Relaxed crystal structures

Hf4BN3 (P63/mmc), relaxed in r2SCAN:
{"group": "P6_3/mmc", "cell": {"a": 3.23, "c": 21.859}, "sites": [["B", "2c", "1/3", "2/3", 0.25], ["Hf", "4e", 0, 0, 0.1785], ["Hf", "4f", "1/3", "2/3", 0.059], ["N", "2a", 0, 0, 0], ["N", "4f", "1/3", "2/3", 0.6191]]}

Hf4CN3 (P63/mmc), relaxed in r2SCAN:
{"group": "P6_3/mmc", "cell": {"a": 3.213, "c": 21.418}, "sites": [["C", "2c", "1/3", "2/3", 0.25], ["Hf", "4e", 0, 0, 0.1838], ["Hf", "4f", "1/3", "2/3", 0.0618], ["N", "2a", 0, 0, 0], ["N", "4f", "1/3", "2/3", 0.6215]]}

AlZr4N3 (Pm-3m), relaxed in r2SCAN:
{"group": "Pm-3m", "cell": {"a": 4.834}, "sites": [["Zr", "1a", 0, 0, 0], ["Zr", "3c", 0, 0.5, 0.5], ["Al", "1b", 0.5, 0.5, 0.5], ["N", "3d", 0.5, 0, 0]]}

AlHf4N3 (Pm-3m), relaxed in r2SCAN:
{"group": "Pm-3m", "cell": {"a": 4.773}, "sites": [["Hf", "1a", 0, 0, 0], ["Hf", "3c", 0, 0.5, 0.5], ["Al", "1b", 0.5, 0.5, 0.5], ["N", "3d", 0.5, 0, 0]]}

Zr4BN3 (P63/mmc), relaxed in r2SCAN:
{"group": "P6_3/mmc", "cell": {"a": 3.267, "c": 22.304}, "sites": [["B", "2c", "1/3", "2/3", 0.25], ["Zr", "4e", 0, 0, 0.1769], ["Zr", "4f", "1/3", "2/3", 0.0589], ["N", "2a", 0, 0, 0], ["N", "4f", "1/3", "2/3", 0.6188]]}
